Relaxed structures from a DFT study of SiMe2Cl2 adsorbed on hydroxylated α-Al2O3(0001), with 15.3 bridging OH per nm²

They can include metastable forms and reference structures, such as a clean host or a free molecule. Learned potentials proposed many of the starting structures, and made any amorphous part.

The free adsorbate (C2Cl2H6Si), relaxed in r2SCAN+rVV10:
11
C2Cl2H6Si
Si 0.207 -0.342 0.473
C 0.98 -0.382 -1.205
H 0.253 -0.705 -1.952
H 1.346 0.609 -1.48
H 1.821 -1.076 -1.222
C -1.235 0.803 0.624
H -0.933 1.828 0.4
H -1.639 0.778 1.636
H -2.026 0.514 -0.07
Cl 1.639 0.218 1.841
Cl -0.412 -2.246 0.954

A slab (Al49C2Cl2H27O84Si), relaxed in r2SCAN+rVV10 with the first 35 atoms held:
165
Lattice="12.5758 0 0 -6.2879 10.891 0 0 0 28" pbc="T T F"
Al 0.001 0 5
Al 8.085 1.556 5
Al 3.594 3.112 5
Al -0.897 4.668 5
Al 7.187 6.224 5
Al 2.696 7.78 5
Al -1.796 9.335 5
O 11.002 0.59 5.137
O 1.299 1.069 5.137
O 3.871 1.453 5.137
O 6.511 2.146 5.137
O 9.383 2.625 5.137
O -0.621 3.009 5.137
O 2.019 3.702 5.137
O 4.892 4.181 5.137
O 7.464 4.565 5.137
O -2.472 5.258 5.137
O 0.401 5.737 5.137
O 2.972 6.121 5.137
O 5.612 6.814 5.137
O -4.091 7.293 5.137
O -1.519 7.677 5.137
O 1.121 8.369 5.137
O 3.994 8.848 5.137
O 6.565 9.233 5.137
O -3.37 9.925 5.137
O -0.498 10.404 5.137
O 2.074 10.789 5.137
Al 5.391 1.038 6.002
Al 0.899 2.594 6.002
Al 8.984 4.149 6.002
Al 4.492 5.705 6.002
Al 0.001 7.261 6.002
Al -4.49 8.817 6.002
Al 3.594 10.373 6.002
Al 2.696 0.519 6.281
Al 10.78 2.075 6.281
Al 6.289 3.631 6.281
Al 1.797 5.187 6.281
Al -2.694 6.742 6.281
Al 5.391 8.298 6.281
Al 0.899 9.854 6.28
O 4.275 0.066 7.28
O 6.789 0.559 7.277
O 9.598 0.932 7.279
O -0.217 1.621 7.281
O 2.297 2.115 7.278
O 5.106 2.489 7.278
O 7.868 3.177 7.279
O 10.382 3.671 7.277
O 0.614 4.044 7.28
O 3.377 4.733 7.281
O 5.89 5.227 7.278
O 8.7 5.601 7.279
O -1.114 6.289 7.281
O 1.399 6.782 7.279
O 4.208 7.157 7.28
O 6.97 7.844 7.281
O -3.092 8.338 7.278
O -0.283 8.712 7.279
O 2.479 9.4 7.28
O 4.992 9.894 7.278
O -4.774 10.268 7.278
Al 8.085 1.555 8.149
Al -6.286 10.889 8.148
Al 3.594 3.111 8.152
Al -0.898 4.666 8.153
Al 7.188 6.221 8.151
Al 2.696 7.778 8.15
Al -1.794 9.334 8.15
Al 5.387 1.039 8.61
Al 0.895 2.595 8.612
Al 8.981 4.149 8.612
Al 4.489 5.705 8.612
Al -0.002 7.26 8.612
Al -4.492 8.816 8.61
Al 3.59 10.374 8.61
O 8.358 0.119 9.461
O 11.184 0.474 9.472
O 1.113 0.963 9.464
O 3.869 1.677 9.463
O 6.694 2.034 9.465
O 9.196 2.519 9.463
O -0.625 3.231 9.465
O 2.202 3.59 9.469
O 4.705 4.076 9.467
O 7.461 4.788 9.463
O -2.288 5.146 9.466
O 0.214 5.631 9.468
O 2.971 6.346 9.465
O 5.796 6.702 9.469
O 8.298 7.188 9.467
O -1.521 7.899 9.464
O 1.305 8.257 9.468
O 3.808 8.746 9.467
O 6.565 9.455 9.462
O -3.185 9.812 9.466
O -0.685 10.299 9.465
Al 2.7 0.518 10.384
Al 10.776 2.071 10.392
Al 6.289 3.628 10.387
Al 1.797 5.186 10.389
Al -2.693 6.739 10.387
Al 5.392 8.297 10.382
Al 0.896 9.853 10.385
Al 12.56 0.02 10.715
Al 8.062 1.575 10.718
Al 3.571 3.133 10.724
Al -0.922 4.684 10.726
Al 7.165 6.241 10.723
Al 2.674 7.801 10.721
Al -1.819 9.354 10.722
O 6.934 0.445 11.606
H 4.823 0.6 11.648
O 9.601 1.098 11.57
O -0.416 1.545 11.619
O 2.446 1.999 11.61
H 0.329 2.17 11.634
O 5.112 2.655 11.566
O 7.661 3.096 11.624
O 10.522 3.555 11.602
H 8.416 3.708 11.647
O 0.622 4.211 11.569
O 3.17 4.655 11.629
O 6.039 5.111 11.611
O 8.706 5.767 11.566
O -1.322 6.207 11.629
O 1.55 6.671 11.612
O 4.216 7.329 11.569
O 6.768 7.767 11.629
O -2.943 8.222 11.61
H 7.528 8.373 11.641
O -0.277 8.879 11.569
O 2.276 9.33 11.62
O 5.162 9.779 11.627
H 3.014 9.964 11.611
O -4.763 10.433 11.562
O -2.218 10.876 11.627
H 3.925 5.267 11.652
H -0.568 6.821 11.652
H 7.319 0.18 12.444
H 2.836 1.714 12.439
H 6.432 4.824 12.438
H 1.943 6.382 12.439
H -2.549 7.934 12.437
H 5.614 9.447 12.408
H 9.72 1.394 12.476
H 5.287 2.899 12.474
H -1.725 3.287 12.464
H 0.785 4.457 12.478
H 8.879 6.007 12.476
H 4.381 7.589 12.475
H -0.113 9.142 12.473
H -4.574 10.67 12.469
H -0.044 0.693 13.667
H 3.512 9.674 13.733
C 0.013 0.442 14.731
Cl 9.79 1.939 14.836
C 3.677 9.647 14.813
H -5.712 10.405 14.87
H 4.253 8.751 15.064
H 0.538 1.245 15.25
H 2.707 9.572 15.308
Si 10.877 0.253 15.389
Cl 10.928 0.238 17.447

A slab (Al49C2Cl2H27O84Si), relaxed in r2SCAN+rVV10 with the first 35 atoms held:
165
Lattice="12.5758 0 0 -6.2879 10.891 0 0 0 28" pbc="T T F"
Al 0.001 0 5
Al 8.085 1.556 5
Al 3.594 3.112 5
Al -0.897 4.668 5
Al 7.187 6.224 5
Al 2.696 7.78 5
Al -1.796 9.335 5
O 11.002 0.59 5.137
O 1.299 1.069 5.137
O 3.871 1.453 5.137
O 6.511 2.146 5.137
O 9.383 2.625 5.137
O -0.621 3.009 5.137
O 2.019 3.702 5.137
O 4.892 4.181 5.137
O 7.464 4.565 5.137
O -2.472 5.258 5.137
O 0.401 5.737 5.137
O 2.972 6.121 5.137
O 5.612 6.814 5.137
O -4.091 7.293 5.137
O -1.519 7.677 5.137
O 1.121 8.369 5.137
O 3.994 8.848 5.137
O 6.565 9.233 5.137
O -3.37 9.925 5.137
O -0.498 10.404 5.137
O 2.074 10.789 5.137
Al 5.391 1.038 6.002
Al 0.899 2.594 6.002
Al 8.984 4.149 6.002
Al 4.492 5.705 6.002
Al 0.001 7.261 6.002
Al -4.49 8.817 6.002
Al 3.594 10.373 6.002
Al 2.696 0.519 6.281
Al 10.78 2.075 6.281
Al 6.289 3.631 6.281
Al 1.797 5.187 6.281
Al -2.694 6.742 6.281
Al 5.391 8.299 6.281
Al 0.899 9.854 6.28
O 4.275 0.065 7.28
O 6.789 0.559 7.278
O 9.597 0.933 7.279
O -0.216 1.621 7.28
O 2.297 2.115 7.277
O 5.107 2.489 7.278
O 7.869 3.177 7.281
O 10.381 3.671 7.278
O 0.615 4.045 7.278
O 3.377 4.733 7.28
O 5.891 5.227 7.278
O 8.699 5.601 7.279
O -1.114 6.289 7.281
O 1.399 6.782 7.279
O 4.208 7.156 7.28
O 6.97 7.844 7.281
O -3.092 8.338 7.278
O -0.283 8.712 7.279
O 2.479 9.4 7.281
O 4.992 9.894 7.278
O -4.775 10.268 7.279
Al 3.594 3.11 8.149
Al 0.001 -0.001 8.151
Al 8.086 1.555 8.151
Al -0.897 4.666 8.15
Al 7.188 6.222 8.152
Al 2.696 7.778 8.15
Al -1.795 9.334 8.151
Al 5.387 1.038 8.611
Al 0.896 2.594 8.612
Al 8.98 4.15 8.612
Al 4.489 5.705 8.611
Al -0.003 7.262 8.611
Al -4.494 8.817 8.612
Al 3.59 10.373 8.611
O 8.36 0.12 9.464
O 11.185 0.477 9.467
O 1.112 0.964 9.465
O 3.866 1.675 9.459
O 6.696 2.033 9.466
O 9.197 2.521 9.467
O -0.624 3.233 9.462
O 2.203 3.591 9.466
O 4.706 4.075 9.464
O 7.461 4.788 9.464
O -2.289 5.145 9.469
O 0.214 5.632 9.466
O 2.97 6.344 9.465
O 5.795 6.7 9.47
O 8.298 7.187 9.467
O -1.521 7.9 9.464
O 1.304 8.258 9.468
O 3.807 8.744 9.467
O 6.564 9.455 9.465
O -3.188 9.813 9.468
O -0.684 10.3 9.465
Al 2.694 0.518 10.39
Al 10.781 2.073 10.386
Al 6.289 3.629 10.388
Al 1.797 5.186 10.385
Al -2.694 6.741 10.387
Al 5.391 8.296 10.387
Al 0.898 9.853 10.387
Al 12.554 0.019 10.721
Al 8.063 1.577 10.722
Al 3.574 3.126 10.716
Al -0.921 4.687 10.722
Al 7.165 6.243 10.724
Al 2.673 7.801 10.721
Al -1.82 9.356 10.721
O 6.939 0.444 11.612
O 9.604 1.099 11.568
O -0.426 1.54 11.623
O 2.448 2.002 11.607
O 5.116 2.653 11.556
O 7.663 3.098 11.629
O -2.041 3.554 11.614
O 0.624 4.213 11.563
O 3.181 4.657 11.618
O 6.038 5.111 11.611
H 3.937 5.27 11.624
O 8.706 5.765 11.568
O -1.321 6.209 11.629
O 1.544 6.669 11.605
H -0.568 6.824 11.649
O 4.212 7.321 11.572
O 6.763 7.764 11.631
O -2.945 8.222 11.608
O -0.28 8.881 11.571
O 2.272 9.32 11.63
O 5.141 9.777 11.611
O -4.772 10.44 11.576
O -2.221 10.876 11.625
H 4.816 0.604 11.651
H 0.33 2.151 11.654
H 8.416 3.712 11.65
H 7.516 8.38 11.654
H 3.024 9.937 11.651
H 7.341 0.159 12.436
H 2.833 1.723 12.443
H -1.638 3.268 12.438
H 6.429 4.811 12.435
H 1.917 6.401 12.448
H -2.55 7.941 12.437
H 5.546 9.495 12.435
H 9.772 1.364 12.472
H 5.274 2.853 12.478
H 0.766 4.433 12.484
H 8.876 6.023 12.473
H 4.377 7.597 12.473
H -0.123 9.161 12.472
H -4.613 10.725 12.477
H 2.886 4.796 13.761
Cl 0.692 2.408 14.655
Cl 3.967 1.9 14.793
C 2.739 4.832 14.848
H 1.89 5.479 15.085
H 3.637 5.257 15.304
Si 2.442 3.126 15.473
C 2.35 2.952 17.311
H 2.171 1.914 17.593
H 1.535 3.561 17.707
H 3.284 3.28 17.771

A slab (Al49C2Cl2H27O84Si), relaxed in r2SCAN+rVV10 with the first 35 atoms held:
165
Lattice="12.5758 0 0 -6.2879 10.891 0 0 0 28" pbc="T T F"
Al 0.001 0 5
Al 8.085 1.556 5
Al 3.594 3.112 5
Al -0.897 4.668 5
Al 7.187 6.224 5
Al 2.696 7.78 5
Al -1.796 9.335 5
O 11.002 0.59 5.137
O 1.299 1.069 5.137
O 3.871 1.453 5.137
O 6.511 2.146 5.137
O 9.383 2.625 5.137
O -0.621 3.009 5.137
O 2.019 3.702 5.137
O 4.892 4.181 5.137
O 7.464 4.565 5.137
O -2.472 5.258 5.137
O 0.401 5.737 5.137
O 2.972 6.121 5.137
O 5.612 6.814 5.137
O -4.091 7.293 5.137
O -1.519 7.677 5.137
O 1.121 8.369 5.137
O 3.994 8.848 5.137
O 6.565 9.233 5.137
O -3.37 9.925 5.137
O -0.498 10.404 5.137
O 2.074 10.789 5.137
Al 5.391 1.038 6.002
Al 0.899 2.594 6.002
Al 8.984 4.149 6.002
Al 4.492 5.705 6.002
Al 0.001 7.261 6.002
Al -4.49 8.817 6.002
Al 3.594 10.373 6.002
Al 2.695 0.519 6.281
Al 10.78 2.075 6.281
Al 6.289 3.631 6.281
Al 1.797 5.187 6.281
Al -2.694 6.742 6.281
Al 5.391 8.298 6.282
Al 0.899 9.854 6.281
O 4.276 0.065 7.28
O 6.789 0.559 7.278
O 9.598 0.933 7.279
O -0.216 1.621 7.281
O 2.297 2.115 7.277
O 5.107 2.488 7.279
O 7.868 3.177 7.282
O 10.381 3.671 7.278
O 0.614 4.045 7.279
O 3.377 4.733 7.279
O 5.891 5.227 7.278
O 8.699 5.601 7.28
O -1.115 6.289 7.281
O 1.399 6.783 7.278
O 4.208 7.157 7.279
O 6.97 7.845 7.281
O -3.092 8.338 7.278
O -0.283 8.712 7.279
O 2.479 9.4 7.281
O 4.993 9.894 7.279
O -4.774 10.268 7.279
Al 8.086 1.555 8.15
Al 3.594 3.111 8.149
Al -1.796 9.333 8.15
Al -0.898 4.666 8.152
Al 7.187 6.222 8.153
Al 2.697 7.777 8.151
Al -6.286 10.89 8.152
Al 5.386 1.039 8.611
Al 0.895 2.595 8.611
Al 8.979 4.151 8.613
Al 4.489 5.706 8.612
Al -0.002 7.261 8.611
Al -4.494 8.817 8.613
Al 3.593 10.373 8.611
O 8.362 0.12 9.463
O 11.186 0.478 9.468
O 1.111 0.965 9.466
O 3.866 1.675 9.461
O 6.693 2.031 9.472
O 9.197 2.519 9.466
O -0.624 3.233 9.463
O 2.202 3.591 9.464
O 4.705 4.075 9.463
O 7.461 4.788 9.466
O -2.289 5.146 9.469
O 0.213 5.632 9.467
O 2.97 6.344 9.463
O 5.797 6.702 9.468
O 8.299 7.188 9.468
O -1.521 7.901 9.463
O 1.306 8.257 9.467
O 3.807 8.744 9.467
O 6.564 9.456 9.465
O -3.187 9.813 9.47
O -0.683 10.3 9.466
Al 2.693 0.519 10.39
Al 10.782 2.074 10.387
Al 6.286 3.629 10.392
Al 1.798 5.184 10.387
Al -2.693 6.742 10.389
Al 5.391 8.296 10.389
Al 0.901 9.852 10.381
Al 12.554 0.02 10.724
Al 8.065 1.575 10.718
Al 3.57 3.13 10.717
Al -0.92 4.689 10.724
Al 7.164 6.243 10.725
Al 2.674 7.797 10.723
Al -1.815 9.356 10.72
O 6.951 0.44 11.624
H 4.812 0.63 11.617
O 9.605 1.101 11.57
O -0.423 1.542 11.628
O 2.446 2.001 11.607
H 0.331 2.156 11.649
O 5.112 2.655 11.563
O 7.667 3.099 11.623
O -2.045 3.556 11.611
H 8.418 3.717 11.645
O 0.621 4.211 11.566
O 3.17 4.651 11.624
O 6.034 5.112 11.607
H 3.925 5.264 11.649
O 8.706 5.769 11.57
O -1.321 6.211 11.628
O 1.549 6.666 11.611
H -0.566 6.823 11.647
O 4.215 7.323 11.567
O 6.763 7.765 11.63
O -2.938 8.228 11.614
O -0.272 8.878 11.561
O 2.275 9.321 11.63
O 5.14 9.779 11.611
H 3.034 9.929 11.647
O -4.768 10.436 11.573
O -2.212 10.884 11.62
H 7.515 8.381 11.654
H 7.393 0.109 12.411
H -1.651 3.273 12.439
H 1.943 6.377 12.438
H -2.541 7.938 12.439
H 5.532 9.494 12.439
H 9.776 1.364 12.474
H 2.823 1.755 12.456
H 5.208 2.919 12.48
H 0.797 4.453 12.474
H 6.393 4.834 12.453
H 8.871 6.025 12.477
H 4.387 7.566 12.476
H -0.094 9.109 12.472
H -4.609 10.711 12.476
H 7.454 2.142 13.692
H -1.228 10.59 13.685
C -0.937 10.515 14.737
C 7.502 1.894 14.757
H 8.271 1.134 14.921
Cl 4.418 2.665 14.861
H -0.121 9.795 14.851
H 7.794 2.793 15.304
H -1.795 10.148 15.302
Si 5.877 1.276 15.373
Cl 5.929 1.206 17.432

A slab (Al49C2Cl2H27O84Si), relaxed in r2SCAN+rVV10 with the first 35 atoms held:
165
Lattice="12.5758 0 0 -6.2879 10.891 0 0 0 28" pbc="T T F"
Al 0.001 0 5
Al 8.085 1.556 5
Al 3.594 3.112 5
Al -0.897 4.668 5
Al 7.187 6.224 5
Al 2.696 7.78 5
Al -1.796 9.335 5
O 11.002 0.59 5.137
O 1.299 1.069 5.137
O 3.871 1.453 5.137
O 6.511 2.146 5.137
O 9.383 2.625 5.137
O -0.621 3.009 5.137
O 2.019 3.702 5.137
O 4.892 4.181 5.137
O 7.464 4.565 5.137
O -2.472 5.258 5.137
O 0.401 5.737 5.137
O 2.972 6.121 5.137
O 5.612 6.814 5.137
O -4.091 7.293 5.137
O -1.519 7.677 5.137
O 1.121 8.369 5.137
O 3.994 8.848 5.137
O 6.565 9.233 5.137
O -3.37 9.925 5.137
O -0.498 10.404 5.137
O 2.074 10.789 5.137
Al 5.391 1.038 6.002
Al 0.899 2.594 6.002
Al 8.984 4.149 6.002
Al 4.492 5.705 6.002
Al 0.001 7.261 6.002
Al -4.49 8.817 6.002
Al 3.594 10.373 6.002
Al 2.696 0.519 6.281
Al 10.78 2.075 6.281
Al 6.288 3.631 6.281
Al 1.797 5.187 6.281
Al -2.694 6.743 6.28
Al 5.39 8.298 6.281
Al 0.899 9.854 6.281
O 4.276 0.066 7.28
O 6.789 0.559 7.278
O 9.598 0.933 7.28
O -0.217 1.621 7.281
O 2.297 2.116 7.279
O 5.106 2.489 7.279
O 7.869 3.177 7.281
O 10.383 3.671 7.278
O 0.615 4.044 7.279
O 3.376 4.732 7.282
O 5.89 5.226 7.278
O 8.699 5.6 7.279
O -1.115 6.289 7.28
O 1.399 6.783 7.278
O 4.208 7.156 7.279
O 6.97 7.844 7.28
O -3.092 8.338 7.277
O -0.283 8.712 7.279
O 2.479 9.401 7.281
O 4.991 9.895 7.278
O -4.775 10.268 7.277
Al -0.896 4.668 8.149
Al -6.286 10.889 8.149
Al 8.085 1.555 8.15
Al 3.595 3.109 8.155
Al 7.187 6.222 8.151
Al 2.696 7.778 8.151
Al -1.796 9.334 8.15
Al 5.386 1.038 8.612
Al 0.896 2.593 8.611
Al 8.979 4.15 8.611
Al 4.488 5.704 8.612
Al -0.002 7.264 8.611
Al -4.493 8.817 8.61
Al 3.591 10.374 8.612
O 8.362 0.122 9.466
O 11.183 0.477 9.474
O 1.111 0.963 9.463
O 3.867 1.676 9.464
O 6.695 2.034 9.467
O 9.198 2.521 9.467
O -0.621 3.233 9.466
O 2.199 3.588 9.475
O 4.703 4.075 9.468
O 7.461 4.787 9.464
O -2.289 5.146 9.467
O 0.215 5.634 9.464
O 2.971 6.345 9.464
O 5.795 6.7 9.467
O 8.298 7.187 9.465
O -1.521 7.899 9.463
O 1.305 8.258 9.469
O 3.807 8.745 9.466
O 6.56 9.454 9.457
O -3.184 9.812 9.461
O -0.682 10.299 9.465
Al 2.696 0.514 10.387
Al 10.78 2.074 10.387
Al 6.287 3.628 10.389
Al 1.799 5.187 10.386
Al -2.695 6.742 10.388
Al 5.391 8.296 10.382
Al 0.9 9.853 10.389
Al 12.56 0.014 10.719
Al 8.062 1.576 10.72
Al 3.568 3.128 10.73
Al -0.922 4.691 10.716
Al 7.163 6.242 10.722
Al 2.674 7.802 10.723
Al -1.818 9.355 10.721
O 6.937 0.444 11.609
H 4.822 0.6 11.649
O 9.602 1.107 11.581
O -0.412 1.544 11.624
O 2.445 1.995 11.618
H 0.348 2.151 11.624
O 5.113 2.653 11.567
O 7.662 3.096 11.629
O -2.039 3.555 11.615
H 8.41 3.717 11.65
O 0.615 4.229 11.582
O 3.171 4.653 11.63
O 6.037 5.111 11.608
H 3.928 5.263 11.649
O 8.705 5.765 11.568
O -1.322 6.21 11.627
O 1.555 6.668 11.616
H -0.576 6.833 11.649
O 4.216 7.326 11.567
O 6.765 7.766 11.625
O -2.947 8.224 11.606
H 7.521 8.378 11.642
O -0.277 8.877 11.567
O 2.272 9.322 11.63
O 5.153 9.777 11.62
O -4.763 10.43 11.551
O -2.218 10.875 11.622
H 3.023 9.938 11.662
H 7.326 0.162 12.44
H 2.827 1.677 12.441
H -1.622 3.274 12.433
H 6.421 4.83 12.441
H 1.972 6.383 12.433
H -2.569 7.953 12.445
H 5.577 9.459 12.422
H 9.72 1.424 12.476
H 5.283 2.889 12.478
H 0.736 4.596 12.458
H 8.871 6.024 12.474
H 4.382 7.588 12.472
H -0.113 9.131 12.475
H -4.572 10.616 12.472
H 11.537 0.549 13.688
H 1.079 2.914 13.658
C 0.899 2.977 14.734
Cl 2.128 0.068 14.811
C 11.546 0.538 14.782
H 0.054 3.645 14.92
H 5.144 10.405 15.14
H 10.697 1.121 15.151
H 1.785 3.398 15.211
Si 0.544 1.287 15.381
Cl 0.541 1.321 17.44
